Relaxed surfaces of InAs (P63mc)

Miller indices refer to the conventional cell with roughly a = 4.4 Å, c = 7.1 Å. A slab's termination, or an adsorbate's site, needn't be the most stable one. Unless it was free, the lattice is the bulk crystal's, which may come from another functional.

A (10-10) slab (8 As and 8 In atoms), relaxed in r2SCAN+rVV10:
16
Lattice="4.2909 0 0 0 7.0538 0 0 0 26.7267" pbc="T T F"
As 2.145 2.761 6.863
In 2.145 0.369 7.735
In 0 3.38 8.284
As 0 6.086 8.421
As 0 2.594 10.832
In 0 7.002 10.934
In 2.145 3.457 12.081
As 2.145 6.102 12.159
As 2.145 2.575 14.568
In 2.145 6.984 14.646
In 0 3.475 15.792
As 0 6.121 15.895
As 0 2.56 18.306
In 0 6.907 18.442
In 2.145 3.896 18.991
As 2.145 6.288 19.864

A (11-20) slab (14 As and 14 In atoms), relaxed in r2SCAN+rVV10:
28
Lattice="7.0538 0 0 0 7.432 0 0 0 27.2126" pbc="T T F"
As 6.21 2.329 6.931
As 2.683 5.103 6.931
In 3.784 2.872 7.654
In 0.257 4.56 7.654
In 6.985 1.274 9.226
In 3.459 6.158 9.226
As 2.593 1.228 9.311
As 6.12 6.204 9.311
As 6.121 2.468 11.437
As 2.594 4.964 11.437
In 3.472 2.473 11.478
In 6.999 4.959 11.478
As 2.58 1.226 13.606
In 6.993 1.256 13.606
In 3.466 6.176 13.606
As 6.107 6.206 13.606
In 3.472 2.473 15.735
In 6.999 4.959 15.735
As 6.121 2.468 15.776
As 2.594 4.964 15.776
As 2.593 1.228 17.902
As 6.12 6.204 17.902
In 6.985 1.274 17.987
In 3.459 6.158 17.987
In 3.784 2.872 19.558
In 0.257 4.56 19.558
As 6.21 2.329 20.282
As 2.683 5.103 20.282

A (21-30) slab (16 As and 16 In atoms), relaxed in r2SCAN+rVV10:
32
Lattice="7.0538 0 0 0 11.3526 0 0 0 24.6398" pbc="T T F"
As 2.68 9.04 6.924
As 6.191 6.316 7.472
In 0.271 8.625 7.756
In 3.765 6.997 8.073
As 2.709 1.724 8.24
In 3.357 10.619 8.947
In 0.31 1.431 9.072
As 6.058 10.53 9.053
In 6.979 5.708 9.917
As 2.585 5.628 9.973
In 3.432 3.124 10.338
As 6.091 3.255 10.427
As 2.561 9.72 11.334
In 6.955 9.72 11.445
In 3.444 7.271 11.852
As 6.101 7.266 11.883
As 2.574 2.465 12.756
In 6.971 2.46 12.788
In 3.428 0.011 13.195
As 6.088 0.011 13.306
As 2.565 6.476 14.212
In 6.959 6.607 14.302
In 3.452 4.023 14.722
As 6.112 4.102 14.667
In 3.837 8.299 15.567
As 2.531 10.553 15.587
In 6.883 10.465 15.692
As 6.236 8.007 16.4
In 0.238 2.734 16.566
In 3.798 1.105 16.884
As 2.665 3.415 17.168
As 6.206 0.691 17.716

A (10-13) slab (28 As and 28 In atoms), relaxed in r2SCAN+rVV10 with the first 24 atoms held:
56
Lattice="8.5817 0 0 2.1454 13.1922 0 0 0 26.8368" pbc="T T F"
In 2.145 6.706 11.144
In 6.436 6.706 11.144
As 4.291 11.258 11.388
As 8.582 11.258 11.388
In 2.145 12.779 11.475
In 6.436 12.779 11.475
As 2.145 4.139 11.719
As 6.436 4.139 11.719
In 4.291 3.566 13.131
In 8.582 3.566 13.131
As 2.145 8.118 13.375
As 6.436 8.118 13.375
In 4.291 9.639 13.462
In 8.582 9.639 13.462
As 4.291 0.998 13.706
As 8.582 0.998 13.706
In 2.145 0.426 15.118
In 6.436 0.426 15.118
As 4.291 4.978 15.362
As 8.582 4.978 15.362
In 2.145 6.499 15.449
In 6.436 6.499 15.449
As 4.291 11.05 15.693
As 8.582 11.05 15.693
As 2.167 4.213 7.157
As 6.413 4.183 7.181
As 2.169 10.157 7.494
As 6.413 10.155 7.492
In 7.168 12.599 7.691
In 9.996 12.601 7.691
In 8.573 5.399 7.964
In 4.298 5.459 8.025
In 8.581 9.839 9.03
In 4.292 10.008 9.02
As 4.272 1.24 9.418
As 8.6 1.243 9.417
In 2.147 2.798 9.389
In 6.435 2.765 9.434
As 8.582 7.294 9.768
As 4.291 7.382 9.78
In 2.145 10.541 17.2
In 6.436 10.696 17.175
As 6.436 1.787 17.32
As 2.143 1.991 17.38
In 4.395 3.411 17.525
In 8.476 3.412 17.521
As 6.434 8.082 17.591
As 2.145 7.84 17.791
In 4.425 6.812 18.626
In 8.446 6.81 18.622
In 8.593 12.956 18.947
In 4.282 13.069 18.903
As 2.182 11.678 19.606
As 6.403 11.717 19.62
As 5.188 4.634 19.807
As 7.683 4.634 19.805

A (10-10) slab (12 As and 12 In atoms), relaxed in r2SCAN+rVV10 with the first 8 atoms held:
24
Lattice="4.2909 0 0 0 7.0538 0 0 0 34.1586" pbc="T T F"
In 2.145 0.004 14.602
As 2.145 2.644 14.602
In 0 3.531 15.841
As 0 6.171 15.841
In 0 0.004 18.318
As 0 2.644 18.318
In 2.145 3.531 19.557
As 2.145 6.171 19.557
As 2.145 2.828 6.875
In 2.145 0.432 7.732
In 0 3.439 8.3
As 0 6.147 8.408
As 0 2.655 10.848
In 0 0.01 10.92
In 2.145 3.504 12.109
As 2.145 6.152 12.133
As 2.145 2.625 22.025
In 2.145 7.03 22.049
In 0 3.537 23.239
As 0 6.182 23.311
As 0 2.62 25.75
In 0 6.966 25.859
In 2.145 3.959 26.426
As 2.145 6.355 27.284

A (11-20) slab (20 As and 20 In atoms), relaxed in r2SCAN+rVV10 with the first 8 atoms held:
40
Lattice="7.0538 0 0 0 7.432 0 0 0 33.6489" pbc="T T F"
In 3.531 2.477 15.752
As 6.171 2.477 15.752
In 0.004 4.955 15.752
As 2.644 4.955 15.752
In 0.004 1.239 17.897
As 2.644 1.239 17.897
In 3.531 6.193 17.897
As 6.171 6.193 17.897
As 6.262 2.332 6.928
As 2.735 5.1 6.928
In 3.837 2.873 7.661
In 0.31 4.559 7.661
In 7.036 1.274 9.222
In 3.509 6.158 9.222
As 2.643 1.227 9.314
As 6.17 6.205 9.314
As 6.17 2.471 11.432
As 2.643 4.961 11.432
In 3.521 2.47 11.485
In 7.048 4.962 11.485
As 2.633 1.229 13.619
In 7.047 1.251 13.591
In 3.52 6.181 13.591
As 6.16 6.203 13.619
As 6.16 2.487 20.03
As 2.633 4.945 20.03
In 3.52 2.465 20.058
In 7.047 4.967 20.058
As 2.643 1.245 22.217
In 7.048 1.246 22.164
In 3.521 6.186 22.164
As 6.17 6.187 22.217
As 6.17 2.489 24.335
As 2.643 4.943 24.335
In 3.509 2.442 24.426
In 7.036 4.99 24.426
In 0.31 0.843 25.988
In 3.837 6.589 25.988
As 2.735 1.384 26.721
As 6.262 6.048 26.721
